Relaxed structures: Pnnm FeAs2(001) on 6H SiC(0001)B

2 cells of FeAs2(001) on 8 of SiC(0001)B, with [010] along [11-20]; the film is strained by +3.3% and +1.6% in the plane and −1.0% along its normal. The learned potential PET-MAD placed the film on the substrate, for up to three pairs of terminations. DFT then relaxed up to 6 Å on each side of the interface, with the rest of the substrate held and the rest of the film rigid, and the same atoms of each slab alone.

The interface (64 As, 72 C, 32 Fe and 72 Si atoms), relaxed in r2SCAN+rVV10:
240
Lattice="6.1485 0 0 0 10.6495 0 0 0 57.6" pbc="T T F"
C 4.612 4.437 6.59
C 1.538 9.762 6.59
Si 4.612 0.888 7.229
Si 1.537 6.212 7.229
Si 1.535 0.819 7.478
Si 3.133 3.585 7.479
Si 6.09 3.586 7.481
Si 4.61 6.144 7.478
Si 0.059 8.91 7.479
Si 3.015 8.91 7.481
C 3.088 1.767 7.935
C 6.134 1.767 7.939
C 1.537 4.454 7.938
C 0.013 7.091 7.935
C 3.06 7.092 7.939
C 4.611 9.778 7.938
C 4.611 4.438 8.295
C 1.537 9.762 8.295
Si 3.079 1.77 9.908
Si 6.141 1.772 9.91
Si 1.537 4.445 9.909
Si 0.005 7.095 9.908
Si 3.067 7.096 9.91
Si 4.612 9.769 9.909
Si 4.611 4.436 10.077
Si 1.537 9.761 10.077
C 1.536 2.662 10.512
C 4.611 7.987 10.512
C 3.092 0.009 10.561
C 6.13 0.011 10.562
C 4.61 2.641 10.563
C 0.017 5.334 10.561
C 3.056 5.335 10.562
C 1.535 7.966 10.563
Si 0 0 12.455
Si 3.074 0 12.455
Si 1.537 2.662 12.455
Si 4.611 2.662 12.455
Si 0 5.325 12.455
Si 3.074 5.325 12.455
Si 1.537 7.987 12.455
Si 4.611 7.987 12.455
C 0 1.775 13.086
C 3.074 1.775 13.086
C 1.537 4.437 13.086
C 4.611 4.437 13.086
C 0 7.1 13.086
C 3.074 7.1 13.086
C 1.537 9.762 13.086
C 4.611 9.762 13.086
Si 0 1.775 14.971
Si 3.074 1.775 14.971
Si 1.537 4.437 14.971
Si 4.611 4.437 14.971
Si 0 7.1 14.971
Si 3.074 7.1 14.971
Si 1.537 9.762 14.971
Si 4.611 9.762 14.971
C 1.537 0.887 15.597
C 4.611 0.887 15.597
C 0 3.55 15.597
C 3.074 3.55 15.597
C 1.537 6.212 15.597
C 4.611 6.212 15.597
C 0 8.875 15.597
C 3.074 8.875 15.597
Si 1.537 0.887 17.483
Si 4.611 0.887 17.483
Si 0 3.55 17.483
Si 3.074 3.55 17.483
Si 1.537 6.212 17.483
Si 4.611 6.212 17.483
Si 0 8.875 17.483
Si 3.074 8.875 17.483
C 0 0 18.107
C 3.074 0 18.107
C 1.537 2.662 18.107
C 4.611 2.662 18.107
C 0 5.325 18.107
C 3.074 5.325 18.107
C 1.537 7.987 18.107
C 4.611 7.987 18.107
Si 0 0 19.998
Si 3.074 0 19.998
Si 1.537 2.662 19.998
Si 4.611 2.662 19.998
Si 0 5.325 19.998
Si 3.074 5.325 19.998
Si 1.537 7.987 19.998
Si 4.611 7.987 19.998
C 1.537 0.887 20.629
C 4.611 0.887 20.629
C 0 3.55 20.629
C 3.074 3.55 20.629
C 1.537 6.212 20.629
C 4.611 6.212 20.629
C 0 8.875 20.629
C 3.074 8.875 20.629
Si 1.537 0.887 22.514
Si 4.611 0.887 22.514
Si 0 3.55 22.514
Si 3.074 3.55 22.514
Si 1.537 6.212 22.514
Si 4.611 6.212 22.514
Si 0 8.875 22.514
Si 3.074 8.875 22.514
C 3.076 1.774 23.138
C 6.147 1.775 23.129
C 1.534 4.438 23.101
C 4.614 4.434 23.126
C 0 7.099 23.145
C 3.077 7.106 23.144
C 1.537 9.765 23.146
C 4.608 9.755 23.151
Si 3.09 1.77 25.032
Si 6.131 1.774 25.015
Si 1.529 4.433 24.961
Si 4.613 4.415 25.006
Si 0.011 7.111 25.047
Si 3.072 7.123 25.047
Si 4.605 9.748 25.06
Si 1.531 9.758 25.051
C 6.122 0.003 25.642
C 1.535 2.677 25.584
C 0.009 5.307 25.616
C 3.059 5.314 25.558
C 4.617 2.659 25.66
C 1.534 7.998 25.678
C 4.629 7.977 25.724
C 3.081 10.647 25.683
Si 3.025 5.273 27.401
Si 0.092 0.099 27.53
Si 1.508 2.73 27.452
Si 6.102 5.288 27.501
Si 2.949 0.066 27.594
Si 4.639 2.639 27.592
Si 1.508 8.017 27.62
Si 4.669 7.786 27.663
C 3.028 1.872 28.096
C 4.53 4.421 28.07
C 3.027 7.011 28.072
C 0.065 1.825 28.159
C 1.483 9.814 28.178
C 0.096 6.953 28.25
As 4.588 9.764 29.019
Fe 0.693 0.539 29.888
As 2.588 1.748 30.012
As 4.521 4.827 30.014
Fe 0.519 5.905 30.007
As 2.774 6.665 29.997
As 5.833 2.163 31.282
As 1.311 4.128 31.302
As 5.851 7.55 31.317
As 1.438 9.434 31.263
Fe 3.619 3.12 31.426
Fe 3.613 8.417 31.375
Fe 0.551 0.473 32.719
As 4.461 10.163 32.688
As 2.791 1.404 32.811
As 4.465 4.86 32.827
Fe 0.549 5.822 32.787
As 2.788 6.77 32.817
As 5.864 2.181 34.154
Fe 3.625 3.135 34.188
As 1.386 4.088 34.174
As 5.867 7.541 34.17
Fe 3.638 8.488 34.179
As 1.394 9.426 34.152
Fe 0.554 0.483 35.595
As 2.795 1.427 35.596
As 4.465 4.865 35.593
Fe 0.554 5.808 35.595
As 2.795 6.752 35.596
As 4.465 10.19 35.593
As 5.865 2.197 37.013
Fe 3.63 3.148 37.011
As 1.387 4.095 37.011
As 5.865 7.522 37.013
Fe 3.63 8.473 37.011
As 1.387 9.42 37.011
Fe 0.554 0.483 38.429
As 2.795 1.427 38.43
As 4.465 4.865 38.427
Fe 0.554 5.808 38.429
As 2.795 6.752 38.43
As 4.465 10.19 38.427
As 5.865 2.197 39.847
Fe 3.63 3.148 39.845
As 1.387 4.095 39.845
As 5.865 7.522 39.847
Fe 3.63 8.473 39.845
As 1.387 9.42 39.845
Fe 0.554 0.483 41.264
As 2.795 1.427 41.264
As 4.465 4.865 41.261
Fe 0.554 5.808 41.264
As 2.795 6.752 41.264
As 4.465 10.19 41.261
As 5.865 2.197 42.681
Fe 3.63 3.148 42.679
As 1.387 4.095 42.679
As 5.865 7.522 42.681
Fe 3.63 8.473 42.679
As 1.387 9.42 42.679
Fe 0.554 0.483 44.098
As 2.795 1.427 44.098
As 4.465 4.865 44.095
Fe 0.554 5.808 44.098
As 2.795 6.752 44.098
As 4.465 10.19 44.095
As 5.865 2.197 45.515
Fe 3.63 3.148 45.513
As 1.387 4.095 45.513
As 5.865 7.522 45.515
Fe 3.63 8.473 45.513
As 1.387 9.42 45.513
Fe 0.556 0.484 46.924
As 2.796 1.429 46.934
As 4.467 4.859 46.929
Fe 0.556 5.809 46.924
As 2.796 6.753 46.934
As 4.467 10.184 46.929
As 5.855 2.212 48.334
Fe 3.63 3.147 48.296
As 1.4 4.079 48.331
As 5.855 7.537 48.334
Fe 3.63 8.472 48.296
As 1.4 9.404 48.331
Fe 0.558 0.483 49.781
As 2.779 1.412 49.8
As 4.485 4.873 49.796
Fe 0.558 5.808 49.781
As 2.779 6.737 49.8
As 4.485 10.198 49.796
Fe 3.628 3.146 50.96
Fe 3.628 8.47 50.96
As 5.781 2.25 51.09
As 1.475 4.041 51.083
As 5.781 7.575 51.09
As 1.475 9.366 51.083

The strained slab of Pnnm FeAs2(001) alone (64 As and 32 Fe atoms), relaxed in r2SCAN+rVV10:
96
Lattice="6.1485 0 0 0 10.6495 0 0 0 34.56" pbc="T T F"
As 2.694 1.362 6.702
As 4.53 4.905 6.702
As 2.694 6.687 6.702
As 4.53 10.23 6.702
Fe 0.537 0.472 6.8
Fe 0.537 5.796 6.8
As 5.834 2.178 8.029
As 1.39 4.09 8.029
As 5.834 7.503 8.029
As 1.39 9.415 8.029
Fe 3.612 3.134 8.051
Fe 3.612 8.458 8.051
Fe 0.538 0.471 9.514
As 2.765 1.415 9.479
As 4.459 4.852 9.479
Fe 0.538 5.796 9.514
As 2.765 6.739 9.479
As 4.459 10.176 9.479
As 5.846 2.187 10.898
Fe 3.612 3.133 10.894
As 1.379 4.08 10.897
As 5.846 7.512 10.898
Fe 3.612 8.458 10.894
As 1.379 9.404 10.897
Fe 0.537 0.47 12.321
As 2.778 1.414 12.321
As 4.448 4.851 12.319
Fe 0.537 5.795 12.321
As 2.778 6.739 12.321
As 4.448 10.176 12.319
As 5.848 2.184 13.738
Fe 3.613 3.135 13.737
As 1.37 4.082 13.736
As 5.848 7.509 13.738
Fe 3.613 8.46 13.737
As 1.37 9.406 13.736
Fe 0.537 0.47 15.155
As 2.778 1.414 15.155
As 4.448 4.851 15.153
Fe 0.537 5.795 15.155
As 2.778 6.739 15.155
As 4.448 10.176 15.153
As 5.848 2.184 16.573
Fe 3.613 3.135 16.571
As 1.37 4.082 16.57
As 5.848 7.509 16.573
Fe 3.613 8.46 16.571
As 1.37 9.406 16.57
Fe 0.537 0.47 17.989
As 2.778 1.414 17.99
As 4.448 4.851 17.987
Fe 0.537 5.795 17.989
As 2.778 6.739 17.99
As 4.448 10.176 17.987
As 5.848 2.184 19.407
Fe 3.613 3.135 19.405
As 1.37 4.082 19.404
As 5.848 7.509 19.407
Fe 3.613 8.46 19.405
As 1.37 9.406 19.404
Fe 0.537 0.47 20.823
As 2.778 1.414 20.824
As 4.448 4.851 20.821
Fe 0.537 5.795 20.823
As 2.778 6.739 20.824
As 4.448 10.176 20.821
As 5.848 2.184 22.241
Fe 3.613 3.135 22.239
As 1.37 4.082 22.239
As 5.848 7.509 22.241
Fe 3.613 8.46 22.239
As 1.37 9.406 22.239
Fe 0.539 0.47 23.65
As 2.779 1.415 23.66
As 4.45 4.845 23.655
Fe 0.539 5.795 23.65
As 2.779 6.74 23.66
As 4.45 10.17 23.655
Fe 3.613 3.134 25.022
Fe 3.613 8.459 25.022
As 5.838 2.198 25.06
As 1.384 4.066 25.057
As 5.838 7.523 25.06
As 1.384 9.391 25.057
Fe 0.541 0.47 26.507
As 2.762 1.398 26.525
As 4.468 4.859 26.522
Fe 0.541 5.794 26.507
As 2.762 6.723 26.525
As 4.468 10.184 26.522
Fe 3.611 3.132 27.686
Fe 3.611 8.457 27.686
As 5.764 2.237 27.816
As 1.458 4.028 27.809
As 5.764 7.561 27.816
As 1.458 9.352 27.809

The interface (64 As, 72 C, 32 Fe and 72 Si atoms), relaxed in r2SCAN+rVV10:
240
Lattice="6.1485 0 0 0 10.6495 0 0 0 57.6" pbc="T T F"
Si 0.003 1.832 6.991
Si 1.49 4.412 6.992
Si 4.657 4.412 6.99
Si 3.077 7.157 6.991
Si 1.583 9.737 6.99
Si 4.564 9.737 6.992
C 6.148 0.001 7.214
C 1.524 2.672 7.242
C 4.631 2.674 7.245
C 3.073 5.326 7.214
C 6.148 5.307 7.243
C 1.556 7.999 7.245
C 4.599 7.997 7.242
C 3.073 10.631 7.243
Si 3.074 0.032 9.105
Si 1.565 2.648 9.105
Si 4.585 2.648 9.106
Si -0.001 5.357 9.105
Si 1.511 7.972 9.106
Si 4.639 7.972 9.105
Si 0 0.001 9.217
Si 3.074 5.326 9.217
C 0 1.78 9.752
C 3.074 1.776 9.771
C 1.532 4.436 9.751
C 4.616 4.436 9.752
C 0 7.101 9.771
C 3.074 7.105 9.752
C 1.541 9.76 9.752
C 4.606 9.761 9.751
Si 0 1.775 11.652
Si 3.074 1.775 11.652
Si 1.537 4.437 11.652
Si 4.611 4.437 11.652
Si 0 7.1 11.652
Si 3.074 7.1 11.652
Si 1.537 9.762 11.652
Si 4.611 9.762 11.652
C 1.537 0.887 12.278
C 4.611 0.887 12.278
C 0 3.55 12.278
C 3.074 3.55 12.278
C 1.537 6.212 12.278
C 4.611 6.212 12.278
C 0 8.875 12.278
C 3.074 8.875 12.278
Si 1.537 0.887 14.164
Si 4.611 0.887 14.164
Si 0 3.55 14.164
Si 3.074 3.55 14.164
Si 1.537 6.212 14.164
Si 4.611 6.212 14.164
Si 0 8.875 14.164
Si 3.074 8.875 14.164
C 0 0 14.788
C 3.074 0 14.788
C 1.537 2.662 14.788
C 4.611 2.662 14.788
C 0 5.325 14.788
C 3.074 5.325 14.788
C 1.537 7.987 14.788
C 4.611 7.987 14.788
Si 0 0 16.679
Si 3.074 0 16.679
Si 1.537 2.662 16.679
Si 4.611 2.662 16.679
Si 0 5.325 16.679
Si 3.074 5.325 16.679
Si 1.537 7.987 16.679
Si 4.611 7.987 16.679
C 1.537 0.887 17.31
C 4.611 0.887 17.31
C 0 3.55 17.31
C 3.074 3.55 17.31
C 1.537 6.212 17.31
C 4.611 6.212 17.31
C 0 8.875 17.31
C 3.074 8.875 17.31
Si 1.537 0.887 19.195
Si 4.611 0.887 19.195
Si 0 3.55 19.195
Si 3.074 3.55 19.195
Si 1.537 6.212 19.195
Si 4.611 6.212 19.195
Si 0 8.875 19.195
Si 3.074 8.875 19.195
C 0 1.775 19.821
C 3.074 1.775 19.821
C 1.537 4.437 19.821
C 4.611 4.437 19.821
C 0 7.1 19.821
C 3.074 7.1 19.821
C 1.537 9.762 19.821
C 4.611 9.762 19.821
Si 0 1.775 21.707
Si 3.074 1.775 21.707
Si 1.537 4.437 21.707
Si 4.611 4.437 21.707
Si 0 7.1 21.707
Si 3.074 7.1 21.707
Si 1.537 9.762 21.707
Si 4.611 9.762 21.707
C 0 0 22.331
C 3.074 0 22.331
C 1.537 2.662 22.331
C 4.611 2.662 22.331
C 0 5.325 22.331
C 3.074 5.325 22.331
C 1.537 7.987 22.331
C 4.611 7.987 22.331
Si 3.062 0.009 24.247
Si 6.127 0.007 24.23
Si 1.542 2.649 24.238
Si 4.602 2.657 24.239
Si 0 5.314 24.197
Si 3.097 5.34 24.226
Si 1.544 7.993 24.22
Si 4.603 7.998 24.214
C 1.553 4.447 24.81
C 6.146 7.088 24.771
C 3.074 1.779 24.919
C 6.137 1.783 24.862
C 4.625 4.434 24.859
C 3.083 7.117 24.881
C 1.509 9.765 24.862
C 4.594 9.76 24.857
Si 6.135 7.057 26.607
Si 1.59 4.457 26.656
Si 6.118 1.756 26.767
Si 4.659 4.474 26.763
Si 3.103 7.127 26.809
Si 1.473 9.754 26.755
Si 4.574 9.795 26.765
Si 3.105 1.744 26.877
C 0.083 3.565 27.334
C 1.532 6.248 27.272
C 6.092 8.78 27.301
C 1.494 0.901 27.357
C 3.107 3.595 27.374
C 4.653 6.212 27.371
C 3.009 8.929 27.397
C 4.642 0.845 27.458
Si 5.556 8.107 28.96
Si 0.485 3.91 29.102
As 1.216 6.31 29.243
As 1.067 0.801 29.31
As 3.057 4.176 29.295
As 2.873 9.561 29.363
Fe 4.932 0.067 29.518
Fe 4.99 5.756 29.457
As 3.971 1.677 30.728
Fe 1.754 2.763 30.767
Fe 1.847 8.04 30.915
As 4.04 7.171 30.995
As 5.773 9.111 31.042
As 5.503 3.693 31.068
As 0.921 1.096 32.325
As 2.581 4.482 32.305
As 0.935 6.378 32.339
As 2.595 9.815 32.335
Fe 4.846 0.153 32.377
Fe 4.857 5.445 32.378
As 4.006 1.838 33.744
Fe 1.779 2.788 33.738
As 5.696 3.723 33.829
As 4.005 7.163 33.79
Fe 1.776 8.101 33.76
As 5.681 9.06 33.809
Fe 4.846 0.122 35.186
As 0.94 1.065 35.186
As 2.609 4.503 35.184
Fe 4.846 5.446 35.186
As 0.94 6.39 35.186
As 2.609 9.828 35.184
As 4.009 1.836 36.603
Fe 1.774 2.786 36.602
As 5.68 3.733 36.601
As 4.009 7.16 36.603
Fe 1.774 8.111 36.602
As 5.68 9.058 36.601
Fe 4.846 0.122 38.02
As 0.94 1.065 38.02
As 2.609 4.503 38.018
Fe 4.846 5.446 38.02
As 0.94 6.39 38.02
As 2.609 9.828 38.018
As 4.009 1.836 39.438
Fe 1.774 2.786 39.436
As 5.68 3.733 39.435
As 4.009 7.16 39.438
Fe 1.774 8.111 39.436
As 5.68 9.058 39.435
Fe 4.846 0.122 40.854
As 0.94 1.065 40.855
As 2.609 4.503 40.852
Fe 4.846 5.446 40.854
As 0.94 6.39 40.855
As 2.609 9.828 40.852
As 4.009 1.836 42.272
Fe 1.774 2.786 42.27
As 5.68 3.733 42.27
As 4.009 7.16 42.272
Fe 1.774 8.111 42.27
As 5.68 9.058 42.27
Fe 4.846 0.122 43.688
As 0.94 1.065 43.689
As 2.609 4.503 43.686
Fe 4.846 5.446 43.688
As 0.94 6.39 43.689
As 2.609 9.828 43.686
As 4.009 1.836 45.106
Fe 1.774 2.786 45.104
As 5.68 3.733 45.104
As 4.009 7.16 45.106
Fe 1.774 8.111 45.104
As 5.68 9.058 45.104
Fe 4.849 0.122 46.515
As 0.94 1.067 46.525
As 2.611 4.497 46.52
Fe 4.849 5.447 46.515
As 0.94 6.391 46.525
As 2.611 9.822 46.52
As 4 1.85 47.925
Fe 1.774 2.785 47.887
As 5.693 3.717 47.922
As 4 7.175 47.925
Fe 1.774 8.11 47.887
As 5.693 9.042 47.922
Fe 4.851 0.121 49.372
As 0.923 1.05 49.39
As 2.63 4.511 49.387
Fe 4.851 5.446 49.372
As 0.923 6.375 49.39
As 2.63 9.836 49.387
Fe 1.773 2.784 50.551
Fe 1.773 8.108 50.551
As 3.926 1.888 50.681
As 5.768 3.679 50.674
As 3.926 7.213 50.681
As 5.768 9.004 50.674

The interface (64 As, 72 C, 32 Fe and 72 Si atoms), relaxed in r2SCAN+rVV10:
240
Lattice="6.1485 0 0 0 10.6495 0 0 0 57.6" pbc="T T F"
Si 1.538 0.93 6.941
Si 0.037 3.525 6.941
Si 3.036 3.524 6.941
Si 4.613 6.254 6.941
Si 3.112 8.85 6.941
Si 6.11 8.849 6.941
C 0.026 1.786 7.227
C 3.053 1.784 7.223
C 1.537 4.404 7.226
C 4.61 4.434 7.189
C 3.1 7.111 7.227
C 6.127 7.109 7.223
C 4.611 9.728 7.226
C 1.536 9.758 7.189
Si 3.081 1.769 9.107
Si 6.143 1.771 9.109
Si 1.538 4.443 9.108
Si 0.007 7.094 9.107
Si 3.068 7.096 9.109
Si 4.612 9.768 9.108
Si 4.611 4.436 9.199
Si 1.537 9.761 9.199
C 3.078 0 9.741
C 6.144 0.002 9.742
C 4.61 2.658 9.741
C 0.003 5.325 9.741
C 3.07 5.327 9.742
C 1.536 7.982 9.741
C 1.538 2.662 9.76
C 4.612 7.986 9.76
Si 0 0 11.646
Si 3.074 0 11.646
Si 1.537 2.662 11.646
Si 4.611 2.662 11.646
Si 0 5.325 11.646
Si 3.074 5.325 11.646
Si 1.537 7.987 11.646
Si 4.611 7.987 11.646
C 0 1.775 12.277
C 3.074 1.775 12.277
C 1.537 4.437 12.277
C 4.611 4.437 12.277
C 0 7.1 12.277
C 3.074 7.1 12.277
C 1.537 9.762 12.277
C 4.611 9.762 12.277
Si 0 1.775 14.162
Si 3.074 1.775 14.162
Si 1.537 4.437 14.162
Si 4.611 4.437 14.162
Si 0 7.1 14.162
Si 3.074 7.1 14.162
Si 1.537 9.762 14.162
Si 4.611 9.762 14.162
C 1.537 0.887 14.788
C 4.611 0.887 14.788
C 0 3.55 14.788
C 3.074 3.55 14.788
C 1.537 6.212 14.788
C 4.611 6.212 14.788
C 0 8.875 14.788
C 3.074 8.875 14.788
Si 1.537 0.887 16.674
Si 4.611 0.887 16.674
Si 0 3.55 16.674
Si 3.074 3.55 16.674
Si 1.537 6.212 16.674
Si 4.611 6.212 16.674
Si 0 8.875 16.674
Si 3.074 8.875 16.674
C 0 0 17.298
C 3.074 0 17.298
C 1.537 2.662 17.298
C 4.611 2.662 17.298
C 0 5.325 17.298
C 3.074 5.325 17.298
C 1.537 7.987 17.298
C 4.611 7.987 17.298
Si 0 0 19.189
Si 3.074 0 19.189
Si 1.537 2.662 19.189
Si 4.611 2.662 19.189
Si 0 5.325 19.189
Si 3.074 5.325 19.189
Si 1.537 7.987 19.189
Si 4.611 7.987 19.189
C 1.537 0.887 19.82
C 4.611 0.887 19.82
C 0 3.55 19.82
C 3.074 3.55 19.82
C 1.537 6.212 19.82
C 4.611 6.212 19.82
C 0 8.875 19.82
C 3.074 8.875 19.82
Si 1.537 0.887 21.705
Si 4.611 0.887 21.705
Si 0 3.55 21.705
Si 3.074 3.55 21.705
Si 1.537 6.212 21.705
Si 4.611 6.212 21.705
Si 0 8.875 21.705
Si 3.074 8.875 21.705
C 0 1.775 22.331
C 3.074 1.775 22.331
C 1.537 4.437 22.331
C 4.611 4.437 22.331
C 0 7.1 22.331
C 3.074 7.1 22.331
C 1.537 9.762 22.331
C 4.611 9.762 22.331
Si 0.009 1.764 24.216
Si 3.066 1.77 24.213
Si 1.536 4.424 24.221
Si 4.618 4.465 24.188
Si 3.073 7.108 24.234
Si 6.14 7.1 24.239
Si 4.621 9.747 24.242
Si 1.537 9.764 24.221
C 4.616 2.692 24.744
C 0.013 5.319 24.845
C 3.068 5.327 24.811
C 1.526 7.993 24.843
C 3.083 10.644 24.828
C 1.53 2.64 24.866
C 4.607 7.979 24.923
C 0.008 10.643 24.872
Si 4.597 2.819 26.571
Si 3.1 5.306 26.69
Si 1.518 8.002 26.731
Si 3.128 10.636 26.718
Si 1.521 2.617 26.791
Si 6.147 5.29 26.751
Si 6.135 10.622 26.8
Si 4.599 7.999 26.899
C 3.155 1.811 27.266
C 6.025 1.794 27.349
C 1.58 4.373 27.331
C 4.603 4.507 27.362
C 0.031 7.062 27.405
C 3 7.081 27.367
C 1.596 9.761 27.376
C 4.617 9.788 27.467
Si 4.469 1.589 28.571
Si 2.597 6.608 29.111
As 2.115 4.168 29.291
As 0.134 6.431 29.32
As 2.187 9.634 29.363
Fe 4.325 5.033 29.51
Fe 4.459 10.405 29.635
As 0.512 0.724 29.814
As 5.27 3.393 30.823
As 5.353 8.726 30.842
Fe 1.426 7.784 30.855
As 3.573 1.494 30.974
Fe 1.339 2.511 30.952
As 3.773 6.829 31.084
As 0.582 6.049 32.336
As 0.54 0.699 32.421
As 2.234 4.166 32.362
Fe 4.455 5.072 32.386
As 2.253 9.45 32.368
Fe 4.449 10.412 32.389
As 3.627 1.484 33.797
Fe 1.379 2.431 33.768
As 5.3 3.377 33.769
As 3.621 6.801 33.839
Fe 1.392 7.749 33.771
As 5.299 8.698 33.77
As 0.556 0.709 35.209
As 2.226 4.146 35.206
Fe 4.463 5.09 35.209
As 0.556 6.034 35.209
As 2.226 9.471 35.206
Fe 4.463 10.415 35.209
As 3.626 1.479 36.626
Fe 1.391 2.43 36.624
As 5.296 3.377 36.624
As 3.626 6.804 36.626
Fe 1.39 7.755 36.624
As 5.296 8.701 36.624
As 0.556 0.709 38.043
As 2.226 4.146 38.04
Fe 4.463 5.09 38.043
As 0.556 6.034 38.043
As 2.226 9.471 38.04
Fe 4.463 10.415 38.043
As 3.626 1.479 39.46
Fe 1.391 2.43 39.458
As 5.296 3.377 39.458
As 3.626 6.804 39.46
Fe 1.39 7.755 39.458
As 5.296 8.701 39.458
As 0.556 0.709 40.877
As 2.226 4.146 40.874
Fe 4.463 5.09 40.877
As 0.556 6.034 40.877
As 2.226 9.471 40.874
Fe 4.463 10.415 40.877
As 3.626 1.479 42.294
Fe 1.391 2.43 42.292
As 5.296 3.377 42.292
As 3.626 6.804 42.294
Fe 1.39 7.755 42.292
As 5.296 8.701 42.292
As 0.556 0.709 43.711
As 2.226 4.146 43.709
Fe 4.463 5.09 43.711
As 0.556 6.034 43.711
As 2.226 9.471 43.709
Fe 4.463 10.415 43.711
As 3.626 1.479 45.128
Fe 1.391 2.43 45.127
As 5.296 3.377 45.126
As 3.626 6.804 45.128
Fe 1.39 7.755 45.127
As 5.296 8.701 45.126
As 0.556 0.71 46.547
As 2.228 4.14 46.543
Fe 4.465 5.09 46.538
As 0.556 6.035 46.547
As 2.228 9.465 46.543
Fe 4.465 10.415 46.538
As 3.616 1.493 47.948
Fe 1.39 2.429 47.91
As 5.31 3.361 47.945
As 3.616 6.818 47.948
Fe 1.39 7.753 47.91
As 5.31 8.686 47.945
As 0.539 0.693 49.413
As 2.246 4.154 49.41
Fe 4.468 5.09 49.394
As 0.539 6.018 49.413
As 2.246 9.479 49.41
Fe 4.468 10.414 49.394
Fe 1.389 2.427 50.574
Fe 1.389 7.752 50.574
As 3.542 1.532 50.703
As 5.384 3.323 50.696
As 3.542 6.856 50.703
As 5.384 8.647 50.696
